Relaxed structures from a DFT study of the etch step (*N)2GeF2 + H2O(g) → (*N)GeF2(OH) + *NH (H2O breaking the Ge-N back bond; once the site has reacted with 1 HF; Ge in place of the reacting Si atom; the site also has a dative bond to *NH2) on β-Si3N4(0001) with 6.0 NH2 and 6.0 NH per nm²

They can include metastable forms, forms that only their symmetry keeps from distorting, and reference structures, such as a clean host or a free molecule. Many lattices were held, and may come from another functional. Learned potentials proposed many of the starting structures, and made any amorphous part.

A slab (2 F, 1 Ge, 46 H, 68 N, 1 O and 44 Si atoms), relaxed in r2SCAN+rVV10 with the first 60 atoms held:
162
Lattice="13.1581 0 0 -6.5791 11.3953 0 0 0 25" pbc="T T F"
H 10.907 0.976 6
H 6.859 1.361 6
H 1.971 1.461 6
H 4.328 4.775 6
H 0.28 5.159 6
H 8.55 5.26 6
H -2.251 8.573 6
H 6.859 8.958 6
H 1.971 9.058 6
H 4.546 1.866 6.36
H -0.657 2.727 6.36
H 9.269 3.005 6.359
H -2.033 5.664 6.36
H 5.922 6.525 6.36
H 2.689 6.803 6.359
H 4.546 9.463 6.36
H -0.657 10.323 6.36
H -3.89 10.602 6.359
N 8.772 0 7.197
Si 10.487 0.212 7.197
Si 7.731 1.379 7.197
Si 1.52 2.207 7.197
N -0.203 2.392 7.197
N 4.609 2.426 7.197
N 8.752 2.779 7.197
N 2.193 3.798 7.197
Si 3.908 4.011 7.197
Si 1.152 5.177 7.197
Si 8.099 6.006 7.197
N -1.97 6.225 7.197
N 6.376 6.191 7.197
N 2.173 6.577 7.197
N -4.386 7.597 7.197
Si -2.672 7.809 7.197
Si 7.731 8.975 7.197
Si 1.52 9.804 7.197
N -0.203 9.989 7.197
N 4.609 10.023 7.197
N -4.406 10.375 7.197
N 4.386 0 8.649
N 10.985 1.02 8.649
N 1.97 1.372 8.649
N 6.783 1.406 8.649
Si 5.059 1.591 8.649
Si -1.152 2.42 8.649
Si 9.251 3.586 8.649
N -2.193 3.799 8.649
N 4.406 4.818 8.649
N 0.203 5.205 8.649
N 8.549 5.171 8.649
Si -1.52 5.389 8.649
Si 5.427 6.218 8.649
Si 2.672 7.384 8.649
N 4.386 7.597 8.649
N -2.173 8.617 8.649
N 1.97 8.969 8.649
N 6.782 9.003 8.649
Si 5.059 9.188 8.649
Si -1.152 10.017 8.649
Si -3.908 11.183 8.649
Si 10.494 0.193 10.098
Si 7.743 1.375 10.094
Si 1.511 2.196 10.132
N -0.22 2.405 10.094
N 4.625 2.422 10.09
N 8.758 2.785 10.092
N 2.194 3.788 10.148
Si 3.913 4.003 10.106
Si 1.161 5.178 10.105
Si 8.081 6.014 10.095
N -1.943 6.228 10.089
N 6.358 6.192 10.09
N 2.172 6.589 10.095
N -4.383 7.596 10.117
Si -2.665 7.808 10.104
Si 7.741 8.983 10.098
Si 1.503 9.799 10.102
N -0.219 9.987 10.095
N 4.624 10.012 10.094
N -4.387 10.379 10.098
N 2.202 11.386 10.12
N 6.813 1.385 11.541
Si 5.099 1.604 11.547
Si -1.23 2.441 11.483
Si 9.219 3.621 11.541
N 4.379 4.833 11.548
N 8.521 5.189 11.548
Si -1.499 5.406 11.546
Si 5.41 6.215 11.549
N 6.794 8.989 11.544
Si 5.083 9.179 11.549
N 4.395 0.018 11.647
N 10.992 1.002 11.562
N 1.926 1.34 11.578
N 10.935 3.831 11.604
N 0.224 5.169 11.571
Si 2.665 7.396 11.556
N 4.381 7.603 11.644
N -2.181 8.615 11.556
N 1.948 8.968 11.556
Si -1.167 10.014 11.56
Si -3.902 11.185 11.567
N 4.711 2.544 12.909
N 8.736 2.733 12.916
N 6.418 6.219 12.927
N -2.016 6.269 12.918
N 2.179 6.515 12.941
N -0.159 10.009 12.942
N 4.586 10.048 12.935
N -4.461 10.333 12.937
Si 10.462 0.198 13.022
Si 7.721 1.363 13.015
N -0.296 2.5 12.967
Si 3.945 4.054 13.04
Si 1.162 5.155 13.044
Si 8.109 6.023 13.01
Si -2.689 7.838 13.035
Si 7.709 8.955 13.021
Si 1.533 9.8 13.019
N 8.766 0 13.152
N 8.767 7.604 13.15
Ge 1.601 2.057 13.277
N 2.228 3.795 13.311
H -0.417 3.412 13.452
H -0.824 1.888 13.626
H 4.4 1.91 13.643
H -2.37 5.637 13.633
H 2.933 6.487 13.631
H 6.075 6.892 13.614
H 4.174 9.409 13.618
H -0.51 10.667 13.637
H 9.213 3.055 13.749
H -4.08 10.718 13.793
F 2.958 1.159 14.129
N 4.379 4.967 14.434
N 0.1 5.061 14.395
N 8.641 5.188 14.438
N 6.726 8.855 14.434
N 2.121 8.989 14.421
N 11.056 0.955 14.456
N 6.776 1.304 14.452
H 5.352 5.208 14.549
H -0.562 5.814 14.526
N -2.181 8.507 14.529
H 1.807 8.048 14.611
H -1.218 8.814 14.572
H 6.071 9.6 14.617
H 6.146 2.058 14.682
H 8.065 4.418 14.756
F 0.823 1.58 14.877
H 11.843 0.576 14.965
H -2.774 9.19 14.978
H 10.466 1.51 15.055
H 8.829 5.815 15.211
H 7.229 0.922 15.27
H 2.231 3.715 15.315
H 3.957 4.683 15.312
H 0.523 4.769 15.273
H 7.224 8.59 15.274
H 2.163 9.547 15.263
O 2.162 3.74 16.288
H 1.838 2.851 16.478

A slab (2 F, 1 Ge, 46 H, 68 N, 1 O and 44 Si atoms), relaxed in r2SCAN+rVV10 with the first 60 atoms held:
162
Lattice="13.1581 0 0 -6.5791 11.3953 0 0 0 25" pbc="T T F"
H 10.907 0.976 6
H 6.859 1.361 6
H 1.971 1.461 6
H 4.328 4.775 6
H 0.28 5.159 6
H 8.55 5.26 6
H -2.251 8.573 6
H 6.859 8.958 6
H 1.971 9.058 6
H 4.546 1.866 6.36
H -0.657 2.727 6.36
H 9.269 3.005 6.359
H -2.033 5.664 6.36
H 5.922 6.525 6.36
H 2.689 6.803 6.359
H 4.546 9.463 6.36
H -0.657 10.323 6.36
H -3.89 10.602 6.359
N 8.772 0 7.197
Si 10.487 0.212 7.197
Si 7.731 1.379 7.197
Si 1.52 2.207 7.197
N -0.203 2.392 7.197
N 4.609 2.426 7.197
N 8.752 2.779 7.197
N 2.193 3.798 7.197
Si 3.908 4.011 7.197
Si 1.152 5.177 7.197
Si 8.099 6.006 7.197
N -1.97 6.225 7.197
N 6.376 6.191 7.197
N 2.173 6.577 7.197
N -4.386 7.597 7.197
Si -2.672 7.809 7.197
Si 7.731 8.975 7.197
Si 1.52 9.804 7.197
N -0.203 9.989 7.197
N 4.609 10.023 7.197
N -4.406 10.375 7.197
N 4.386 0 8.649
N 10.985 1.02 8.649
N 1.97 1.372 8.649
N 6.783 1.406 8.649
Si 5.059 1.591 8.649
Si -1.152 2.42 8.649
Si 9.251 3.586 8.649
N -2.193 3.799 8.649
N 4.406 4.818 8.649
N 0.203 5.205 8.649
N 8.549 5.171 8.649
Si -1.52 5.389 8.649
Si 5.427 6.218 8.649
Si 2.672 7.384 8.649
N 4.386 7.597 8.649
N -2.173 8.617 8.649
N 1.97 8.969 8.649
N 6.782 9.003 8.649
Si 5.059 9.188 8.649
Si -1.152 10.017 8.649
Si -3.908 11.183 8.649
Si 10.491 0.192 10.098
Si 7.737 1.379 10.097
Si 1.516 2.195 10.135
N -0.219 2.401 10.099
N 4.62 2.415 10.093
N 8.762 2.783 10.092
N 2.195 3.79 10.129
Si 3.912 3.999 10.099
Si 1.164 5.179 10.099
Si 8.087 6.014 10.095
N -1.953 6.218 10.092
N 6.366 6.197 10.085
N 2.175 6.59 10.095
N -4.382 7.598 10.124
Si -2.664 7.803 10.103
Si 7.742 8.988 10.098
Si 1.5 9.803 10.1
N -0.223 9.991 10.098
N 4.622 10.01 10.094
N -4.397 10.389 10.099
N 2.196 11.391 10.121
N 6.8 1.395 11.547
Si -1.214 2.416 11.499
Si 9.233 3.609 11.54
N 4.408 4.824 11.533
N 8.533 5.177 11.544
Si -1.495 5.399 11.55
Si 5.419 6.213 11.541
N 6.79 8.983 11.543
Si 5.08 9.174 11.548
N 10.99 0.991 11.567
N 1.922 1.359 11.591
Si 5.079 1.593 11.555
N 10.953 3.813 11.627
N 0.223 5.185 11.558
Si 2.665 7.406 11.552
N 4.383 7.596 11.641
N -2.175 8.603 11.556
N 1.951 8.977 11.552
Si -1.175 10.013 11.561
Si -3.93 11.196 11.579
N 4.377 0.008 11.662
N 4.656 2.516 12.926
N 8.742 2.722 12.915
N 6.421 6.195 12.923
N -2.008 6.26 12.928
N 2.157 6.562 12.948
N -0.166 9.998 12.941
N 4.574 10.031 12.937
N -4.465 10.298 12.933
Si 10.459 0.185 13.027
Si 7.717 1.357 13.015
N -0.289 2.436 13.007
Si 3.947 4.064 13.014
Si 1.165 5.184 13.023
Si 8.111 5.995 13.009
Si -2.684 7.832 13.024
Si 7.707 8.919 13.013
Si 1.525 9.797 13.019
N 2.247 3.86 13.183
N 8.775 7.573 13.173
N 2.181 11.39 13.153
Ge 1.614 2.169 13.293
H -0.425 3.349 13.489
H -2.38 5.623 13.63
H 2.917 6.515 13.63
H 6.079 6.865 13.614
H 4.144 9.391 13.608
H -0.528 10.641 13.645
H -0.832 1.811 13.669
H 4.33 1.887 13.656
H 9.29 2.975 13.728
H -3.813 10.407 13.705
F 2.763 1.103 14.161
N 6.767 1.308 14.449
N 0.126 5.027 14.382
N 4.353 4.965 14.429
N 8.636 5.149 14.435
N -2.252 8.704 14.44
N 6.707 8.784 14.411
N 2.11 8.999 14.431
N 11.086 0.934 14.453
H 5.324 5.158 14.626
H -0.53 5.756 14.614
H 1.797 8.059 14.627
H -1.28 8.893 14.632
H 6.001 9.478 14.606
H 6.121 2.054 14.658
H 8.107 4.322 14.681
H 11.768 0.424 15.023
H 10.495 1.505 15.039
F 0.988 2.354 15.082
H 0.5 4.532 15.181
H 8.705 5.758 15.241
H 7.222 0.949 15.277
H 3.848 4.671 15.255
H -2.78 8.51 15.279
H 7.16 8.472 15.259
H 2.148 9.568 15.266
H -5.75 10.82 15.326
H 0.639 0.86 15.8
O -6.279 11.347 15.938

A slab (2 F, 1 Ge, 46 H, 68 N, 1 O and 44 Si atoms), relaxed in r2SCAN+rVV10 with the first 60 atoms held:
162
Lattice="13.1581 0 0 -6.5791 11.3953 0 0 0 25" pbc="T T F"
H 10.907 0.976 6
H 6.859 1.361 6
H 1.971 1.461 6
H 4.328 4.775 6
H 0.28 5.159 6
H 8.55 5.26 6
H -2.251 8.573 6
H 6.859 8.958 6
H 1.971 9.058 6
H 4.546 1.866 6.36
H -0.657 2.727 6.36
H 9.269 3.005 6.359
H -2.033 5.664 6.36
H 5.922 6.525 6.36
H 2.689 6.803 6.359
H 4.546 9.463 6.36
H -0.657 10.323 6.36
H -3.89 10.602 6.359
N 8.772 0 7.197
Si 10.487 0.212 7.197
Si 7.731 1.379 7.197
Si 1.52 2.207 7.197
N -0.203 2.392 7.197
N 4.609 2.426 7.197
N 8.752 2.779 7.197
N 2.193 3.798 7.197
Si 3.908 4.011 7.197
Si 1.152 5.177 7.197
Si 8.099 6.006 7.197
N -1.97 6.225 7.197
N 6.376 6.191 7.197
N 2.173 6.577 7.197
N -4.386 7.597 7.197
Si -2.672 7.809 7.197
Si 7.731 8.975 7.197
Si 1.52 9.804 7.197
N -0.203 9.989 7.197
N 4.609 10.023 7.197
N -4.406 10.375 7.197
N 4.386 0 8.649
N 10.985 1.02 8.649
N 1.97 1.372 8.649
N 6.783 1.406 8.649
Si 5.059 1.591 8.649
Si -1.152 2.42 8.649
Si 9.251 3.586 8.649
N -2.193 3.799 8.649
N 4.406 4.818 8.649
N 0.203 5.205 8.649
N 8.549 5.171 8.649
Si -1.52 5.389 8.649
Si 5.427 6.218 8.649
Si 2.672 7.384 8.649
N 4.386 7.597 8.649
N -2.173 8.617 8.649
N 1.97 8.969 8.649
N 6.782 9.003 8.649
Si 5.059 9.188 8.649
Si -1.152 10.017 8.649
Si -3.908 11.183 8.649
N 8.79 0.006 10.144
Si 10.514 0.206 10.121
Si 7.74 1.387 10.101
Si 1.504 2.206 10.097
N -0.222 2.401 10.122
N 4.631 2.417 10.092
N 8.756 2.79 10.09
N 2.191 3.791 10.15
Si 3.913 3.997 10.112
Si 1.158 5.185 10.11
Si 8.072 6 10.102
N -1.958 6.226 10.078
N 6.347 6.168 10.102
N 2.178 6.587 10.088
N 8.767 7.586 10.128
Si -2.673 7.801 10.095
Si 7.739 8.976 10.097
Si 1.518 9.807 10.103
N -0.207 9.986 10.089
N 4.629 10.014 10.096
N -4.389 10.365 10.083
N 2.002 1.325 11.472
Si 5.085 1.582 11.549
Si 9.229 3.612 11.542
Si -1.512 5.405 11.531
Si 2.684 7.4 11.538
N -2.174 8.602 11.548
Si 5.088 9.168 11.546
Si -3.873 11.161 11.531
N 11.036 0.995 11.607
N 6.805 1.424 11.56
Si -1.182 2.447 11.568
N 10.939 3.825 11.582
N 4.367 4.786 11.588
N 0.21 5.215 11.566
N 8.508 5.173 11.557
Si 5.398 6.177 11.568
N 4.398 7.587 11.622
N 1.963 8.97 11.551
N 6.807 9.021 11.554
Si -1.143 9.99 11.553
N -2.163 11.38 11.642
H 2.481 1.982 12.086
N 4.487 2.431 12.898
N 8.768 2.715 12.925
N 6.412 6.215 12.941
N -2.061 6.251 12.898
N 2.219 6.513 12.907
N -0.144 9.993 12.936
N 4.564 10.01 12.927
N -4.371 10.317 12.943
Si 7.73 1.357 13.023
Si 8.103 6.01 13.021
Si -2.693 7.825 13.009
Si 7.724 8.957 13.022
Si 1.549 9.787 13.024
Si 10.481 0.172 13.051
Si 3.834 4.004 13.072
Si 1.131 5.219 13.055
N -0.425 2.68 13.181
N 8.765 7.597 13.176
N 2.194 11.388 13.182
N 2.109 3.814 13.331
H -0.648 3.646 13.453
H -2.433 5.619 13.606
H 2.95 6.493 13.618
H 6.057 6.871 13.637
H 4.192 9.37 13.628
H -3.602 10.235 13.615
H -0.495 10.666 13.619
H 4.2 1.822 13.662
H 9.455 2.805 13.667
H -1.075 2.147 13.795
H 1.322 0.069 13.89
Ge 1.335 2.381 14.263
O 0.764 0.705 14.399
N 6.724 1.309 14.416
N 8.661 5.171 14.428
N 0.103 5.358 14.408
N -2.237 8.709 14.414
N 6.731 8.905 14.429
N 2.11 8.957 14.424
N 11.007 0.925 14.516
N 4.356 4.885 14.455
H -0.554 6.116 14.48
H 6.041 2.034 14.584
H 8.26 4.259 14.604
H 5.345 5.068 14.559
H 1.79 8.013 14.592
H -1.26 8.922 14.56
H 6.126 9.701 14.581
H 11.925 0.66 14.871
F 2.922 1.969 15.051
H 7.134 0.972 15.275
H 10.334 1.023 15.261
H 3.943 4.551 15.317
H 0.321 4.891 15.276
H 8.64 5.733 15.27
H -2.701 8.449 15.274
H 7.258 8.713 15.273
H 2.132 9.5 15.277
F 0.59 3.023 15.723

A slab (2 F, 1 Ge, 46 H, 68 N, 1 O and 44 Si atoms), relaxed in r2SCAN+rVV10 with the first 60 atoms held:
162
Lattice="13.1581 0 0 -6.5791 11.3953 0 0 0 25" pbc="T T F"
H 10.907 0.976 6
H 6.859 1.361 6
H 1.971 1.461 6
H 4.328 4.775 6
H 0.28 5.159 6
H 8.55 5.26 6
H -2.251 8.573 6
H 6.859 8.958 6
H 1.971 9.058 6
H 4.546 1.866 6.36
H -0.657 2.727 6.36
H 9.269 3.005 6.359
H -2.033 5.664 6.36
H 5.922 6.525 6.36
H 2.689 6.803 6.359
H 4.546 9.463 6.36
H -0.657 10.323 6.36
H -3.89 10.602 6.359
N 8.772 0 7.197
Si 10.487 0.212 7.197
Si 7.731 1.379 7.197
Si 1.52 2.207 7.197
N -0.203 2.392 7.197
N 4.609 2.426 7.197
N 8.752 2.779 7.197
N 2.193 3.798 7.197
Si 3.908 4.011 7.197
Si 1.152 5.177 7.197
Si 8.099 6.006 7.197
N -1.97 6.225 7.197
N 6.376 6.191 7.197
N 2.173 6.577 7.197
N -4.386 7.597 7.197
Si -2.672 7.809 7.197
Si 7.731 8.975 7.197
Si 1.52 9.804 7.197
N -0.203 9.989 7.197
N 4.609 10.023 7.197
N -4.406 10.375 7.197
N 4.386 0 8.649
N 10.985 1.02 8.649
N 1.97 1.372 8.649
N 6.783 1.406 8.649
Si 5.059 1.591 8.649
Si -1.152 2.42 8.649
Si 9.251 3.586 8.649
N -2.193 3.799 8.649
N 4.406 4.818 8.649
N 0.203 5.205 8.649
N 8.549 5.171 8.649
Si -1.52 5.389 8.649
Si 5.427 6.218 8.649
Si 2.672 7.384 8.649
N 4.386 7.597 8.649
N -2.173 8.617 8.649
N 1.97 8.969 8.649
N 6.782 9.003 8.649
Si 5.059 9.188 8.649
Si -1.152 10.017 8.649
Si -3.908 11.183 8.649
N 8.788 0.007 10.142
Si 10.511 0.206 10.118
Si 7.737 1.387 10.101
Si 1.499 2.202 10.114
N -0.23 2.415 10.127
N 4.603 2.408 10.091
N 8.751 2.791 10.089
N 2.187 3.786 10.148
Si 3.906 3.998 10.111
Si 1.156 5.183 10.112
Si 8.068 5.999 10.101
N -1.957 6.232 10.075
N 6.345 6.173 10.101
N 2.178 6.586 10.088
N 8.766 7.579 10.13
Si -2.675 7.806 10.094
Si 7.745 8.971 10.093
Si 1.517 9.809 10.101
N -0.208 9.989 10.087
N 4.63 10.017 10.096
N -4.346 10.326 10.069
N 1.862 1.247 11.508
Si 9.21 3.619 11.541
Si -1.513 5.416 11.528
Si 2.681 7.405 11.539
N -2.171 8.605 11.548
N 1.958 8.974 11.55
Si 5.089 9.173 11.548
Si -1.148 10 11.546
Si -3.864 11.142 11.526
N 4.408 0 11.623
N 11.032 1.004 11.601
N 6.797 1.429 11.555
Si 5.075 1.599 11.556
Si -1.218 2.475 11.553
N 10.916 3.846 11.571
N 4.364 4.79 11.579
N 0.207 5.219 11.568
N 8.492 5.176 11.559
Si 5.394 6.181 11.566
N 4.396 7.594 11.623
N 6.811 9.035 11.553
H 0.992 1.02 11.994
N 4.519 2.445 12.913
N 8.76 2.719 12.922
N 6.406 6.221 12.94
N -2.059 6.254 12.9
N 2.213 6.527 12.913
N -0.152 10.01 12.931
N 4.56 10.021 12.926
N -4.342 10.29 12.937
Si 10.474 0.183 13.048
Si 7.721 1.362 13.021
Si 8.095 6.008 13.024
Si -2.692 7.826 13.009
Si 7.73 8.95 13.021
Si 1.541 9.796 13.02
Si 3.829 3.998 13.057
Si 1.132 5.226 13.06
N 8.767 0 13.174
N -0.442 2.706 13.151
N 8.767 7.589 13.181
N 2.113 3.832 13.331
H -0.641 3.675 13.433
H 4.141 1.821 13.625
H -2.435 5.619 13.603
H 2.956 6.487 13.611
H 6.042 6.864 13.643
H 4.177 9.382 13.622
H -3.564 10.202 13.597
H -0.496 10.687 13.613
H 9.437 2.824 13.671
H -1.082 2.178 13.78
H 1.362 0.023 13.936
O 0.683 0.697 14.164
Ge 1.344 2.356 14.157
N 6.721 1.305 14.416
N 4.34 4.901 14.438
N 8.65 5.166 14.43
N 0.099 5.343 14.413
N -2.232 8.711 14.414
N 6.733 8.916 14.423
N 2.101 8.969 14.422
N 10.99 0.951 14.509
H -0.556 6.1 14.507
H 6.003 2.001 14.559
H 8.234 4.262 14.616
H 5.331 5.053 14.568
H 1.795 8.02 14.584
H -1.256 8.931 14.55
H 6.116 9.706 14.559
H 11.901 0.685 14.875
F 2.879 1.803 14.948
H 10.309 1.052 15.246
H 7.136 0.993 15.282
H 3.897 4.594 15.296
H 0.33 4.862 15.27
H 8.646 5.733 15.269
H -2.685 8.443 15.277
H 7.246 8.724 15.275
H 2.11 9.511 15.276
F 0.623 2.951 15.658

A slab (2 F, 1 Ge, 46 H, 68 N, 1 O and 44 Si atoms), relaxed in r2SCAN+rVV10 with the first 60 atoms held:
162
Lattice="13.1581 0 0 -6.5791 11.3953 0 0 0 25" pbc="T T F"
H 10.907 0.976 6
H 6.859 1.361 6
H 1.971 1.461 6
H 4.328 4.775 6
H 0.28 5.159 6
H 8.55 5.26 6
H -2.251 8.573 6
H 6.859 8.958 6
H 1.971 9.058 6
H 4.546 1.866 6.36
H -0.657 2.727 6.36
H 9.268 3.005 6.359
H -2.033 5.664 6.36
H 5.922 6.525 6.36
H 2.69 6.803 6.359
H 4.546 9.463 6.36
H -0.657 10.323 6.36
H -3.89 10.602 6.359
N 8.772 0 7.197
Si 10.487 0.212 7.197
Si 7.731 1.378 7.197
Si 1.52 2.207 7.197
N -0.203 2.392 7.197
N 4.609 2.426 7.197
N 8.752 2.779 7.197
N 2.193 3.798 7.197
Si 3.908 4.011 7.197
Si 1.152 5.177 7.197
Si 8.099 6.006 7.197
N -1.97 6.225 7.197
N 6.376 6.19 7.197
N 2.173 6.577 7.197
N -4.386 7.597 7.197
Si -2.672 7.809 7.197
Si 7.731 8.975 7.197
Si 1.52 9.804 7.197
N -0.203 9.989 7.197
N 4.609 10.023 7.197
N -4.406 10.375 7.197
N 4.386 0 8.649
N 10.985 1.02 8.649
N 1.97 1.372 8.649
N 6.782 1.406 8.649
Si 5.059 1.591 8.649
Si -1.152 2.42 8.649
Si 9.251 3.586 8.649
N -2.193 3.798 8.649
N 4.406 4.818 8.649
N 0.203 5.205 8.649
N 8.549 5.171 8.649
Si -1.52 5.39 8.649
Si 5.427 6.218 8.649
Si 2.672 7.384 8.649
N 4.386 7.597 8.649
N -2.173 8.617 8.649
N 1.97 8.969 8.649
N 6.782 9.003 8.649
Si 5.059 9.188 8.649
Si -1.152 10.017 8.649
Si -3.908 11.183 8.649
N 8.787 0.007 10.143
Si 10.51 0.207 10.118
Si 7.737 1.387 10.101
Si 1.499 2.202 10.114
N -0.23 2.416 10.127
N 4.602 2.408 10.091
N 8.751 2.791 10.089
N 2.187 3.786 10.149
Si 3.905 3.998 10.111
Si 1.155 5.183 10.112
Si 8.068 5.999 10.102
N -1.958 6.232 10.076
N 6.345 6.174 10.101
N 2.178 6.586 10.089
N 8.766 7.579 10.131
Si -2.675 7.806 10.095
Si 7.745 8.971 10.093
Si 1.517 9.809 10.101
N -0.208 9.99 10.087
N 4.629 10.017 10.096
N -4.347 10.326 10.07
N 1.862 1.246 11.506
Si 9.21 3.619 11.541
Si -1.514 5.417 11.529
Si 2.681 7.405 11.539
N -2.171 8.605 11.549
Si 5.089 9.173 11.548
Si -1.147 10 11.547
Si -3.863 11.141 11.526
N 4.409 0 11.624
N 11.032 1.004 11.601
N 6.797 1.429 11.555
Si 5.075 1.598 11.556
Si -1.219 2.474 11.553
N 10.916 3.846 11.572
N 4.365 4.791 11.579
N 0.207 5.22 11.568
N 8.492 5.176 11.559
Si 5.394 6.181 11.565
N 4.396 7.594 11.623
N 1.958 8.974 11.55
N 6.811 9.034 11.554
H 0.995 1.021 11.997
N 4.52 2.446 12.912
N 8.76 2.72 12.923
N 6.406 6.222 12.939
N -2.059 6.253 12.901
N 2.213 6.528 12.913
N -0.152 10.01 12.932
N 4.56 10.021 12.926
N -4.342 10.29 12.938
Si 10.475 0.183 13.048
Si 7.721 1.363 13.021
Si 8.094 6.008 13.024
Si -2.692 7.826 13.01
Si 7.73 8.95 13.021
Si 1.541 9.797 13.021
N -0.442 2.707 13.15
Si 3.831 3.999 13.056
Si 1.132 5.227 13.06
N 8.768 0 13.174
N 8.767 7.589 13.182
N 2.115 3.833 13.329
H -0.641 3.675 13.431
H 4.141 1.822 13.624
H -2.437 5.618 13.603
H 2.958 6.487 13.611
H 6.042 6.865 13.642
H 4.175 9.382 13.622
H -3.565 10.203 13.599
H -0.495 10.69 13.612
H 9.439 2.822 13.67
H -1.08 2.177 13.779
H 1.361 0.023 13.93
O 0.683 0.697 14.16
Ge 1.349 2.356 14.15
N 6.721 1.306 14.416
N 4.343 4.902 14.437
N 8.648 5.166 14.432
N 0.1 5.343 14.413
N -2.232 8.71 14.415
N 6.733 8.916 14.423
N 2.101 8.97 14.423
N 10.993 0.95 14.508
H -0.556 6.1 14.508
H 6.002 2.001 14.559
H 8.233 4.263 14.617
H 5.334 5.053 14.567
H 1.796 8.019 14.582
H -1.256 8.931 14.551
H 6.115 9.705 14.558
H 11.906 0.684 14.872
F 2.882 1.795 14.938
H 10.314 1.055 15.248
H 7.133 0.991 15.281
H 3.901 4.592 15.294
H 0.329 4.859 15.269
H 8.639 5.734 15.27
H -2.685 8.442 15.278
H 7.245 8.725 15.276
H 2.104 9.51 15.277
F 0.632 2.951 15.653

A slab (2 F, 1 Ge, 46 H, 68 N, 1 O and 44 Si atoms), relaxed in r2SCAN+rVV10 with the first 60 atoms held:
162
Lattice="13.1581 0 0 -6.5791 11.3953 0 0 0 25" pbc="T T F"
H 10.907 0.976 6
H 6.859 1.361 6
H 1.971 1.461 6
H 4.328 4.775 6
H 0.28 5.159 6
H 8.55 5.26 6
H -2.251 8.573 6
H 6.859 8.958 6
H 1.971 9.058 6
H 4.546 1.866 6.36
H -0.657 2.727 6.36
H 9.269 3.005 6.359
H -2.033 5.664 6.36
H 5.922 6.525 6.36
H 2.689 6.803 6.359
H 4.546 9.463 6.36
H -0.657 10.323 6.36
H -3.89 10.602 6.359
N 8.772 0 7.197
Si 10.487 0.212 7.197
Si 7.731 1.379 7.197
Si 1.52 2.207 7.197
N -0.203 2.392 7.197
N 4.609 2.426 7.197
N 8.752 2.779 7.197
N 2.193 3.798 7.197
Si 3.908 4.011 7.197
Si 1.152 5.177 7.197
Si 8.099 6.006 7.197
N -1.97 6.225 7.197
N 6.376 6.191 7.197
N 2.173 6.577 7.197
N -4.386 7.597 7.197
Si -2.672 7.809 7.197
Si 7.731 8.975 7.197
Si 1.52 9.804 7.197
N -0.203 9.989 7.197
N 4.609 10.023 7.197
N -4.406 10.375 7.197
N 4.386 0 8.649
N 10.985 1.02 8.649
N 1.97 1.372 8.649
N 6.783 1.406 8.649
Si 5.059 1.591 8.649
Si -1.152 2.42 8.649
Si 9.251 3.586 8.649
N -2.193 3.799 8.649
N 4.406 4.818 8.649
N 0.203 5.205 8.649
N 8.549 5.171 8.649
Si -1.52 5.389 8.649
Si 5.427 6.218 8.649
Si 2.672 7.384 8.649
N 4.386 7.597 8.649
N -2.173 8.617 8.649
N 1.97 8.969 8.649
N 6.782 9.003 8.649
Si 5.059 9.188 8.649
Si -1.152 10.017 8.649
Si -3.908 11.183 8.649
N 8.766 0.005 10.126
Si 10.487 0.201 10.099
Si 7.734 1.396 10.103
Si 1.507 2.214 10.091
N -0.219 2.405 10.093
N 4.629 2.421 10.094
N 8.763 2.793 10.096
Si 3.917 3.999 10.115
Si 1.159 5.193 10.117
Si 8.087 6.001 10.101
N -1.945 6.21 10.099
N 6.36 6.178 10.091
N 2.178 6.596 10.095
N -4.381 7.587 10.128
Si -2.66 7.795 10.104
Si 7.745 8.977 10.097
Si 1.505 9.81 10.097
N -0.217 9.985 10.094
N 4.619 10.016 10.091
N -4.382 10.365 10.085
N 2.195 3.806 10.171
N 2.005 1.331 11.445
Si -1.163 2.401 11.547
Si 2.687 7.423 11.537
N 1.962 8.985 11.549
N 6.806 9.013 11.549
Si 5.093 9.195 11.549
Si -3.895 11.171 11.545
N 10.976 1.003 11.554
N 6.788 1.433 11.558
Si 5.063 1.579 11.552
Si 9.252 3.601 11.556
N 4.404 4.804 11.582
N 0.231 5.218 11.599
N 8.542 5.174 11.552
Si -1.502 5.383 11.563
Si 5.421 6.216 11.551
N 4.4 7.61 11.628
N -2.158 8.593 11.557
Si -1.152 9.995 11.561
N -2.182 3.795 11.659
N -2.176 11.381 11.659
H 2.176 1.941 12.237
N 4.496 2.442 12.923
N 8.752 2.727 12.937
N -2.054 6.242 12.932
N 6.444 6.254 12.908
N 2.232 6.546 12.922
N -0.145 9.997 12.941
N 4.584 10.062 12.931
N -4.43 10.342 12.93
Si 10.47 0.222 13.023
Si 7.716 1.368 13.018
N -0.184 2.36 12.963
Si 8.128 6.024 13.006
Si -2.684 7.84 13.027
Si 7.725 8.974 13.025
Si 1.548 9.807 13.018
H 0.275 1.459 13.082
Si 3.972 4.062 13.089
Si 1.155 5.237 13.067
N 8.764 0.007 13.171
N -4.381 7.61 13.181
N 2.254 3.952 13.494
H 4.198 1.794 13.646
H 9.496 2.706 13.634
H -2.532 5.613 13.583
H 3.006 6.497 13.585
H 6.098 6.917 13.603
H 4.207 9.427 13.634
H -0.502 10.658 13.631
H -3.819 10.48 13.729
H -0.785 2.533 13.762
H -0.681 5.982 14.266
N 6.712 1.308 14.421
N 4.57 4.93 14.445
N 8.674 5.182 14.414
N -2.212 8.702 14.437
N 6.726 8.884 14.431
N 2.133 8.989 14.42
N 10.869 1.07 14.484
H 5.56 5.124 14.483
N 0.136 5.405 14.476
F 2.068 1.207 14.572
H 6.08 2.076 14.6
H 8.351 4.234 14.552
H 1.85 8.031 14.565
H -1.233 8.897 14.589
H 6.1 9.659 14.6
H 11.804 1.083 14.869
Ge 1.792 2.892 14.873
H 10.211 0.882 15.231
H 0.652 5.84 15.237
H 7.172 1.015 15.272
H 4.213 4.598 15.333
H 8.629 5.717 15.272
H -2.684 8.437 15.291
H 7.235 8.649 15.274
H 2.104 9.523 15.278
H -0.091 3.856 15.411
O 0.3 3.011 15.761
F 3.044 3.08 16.087
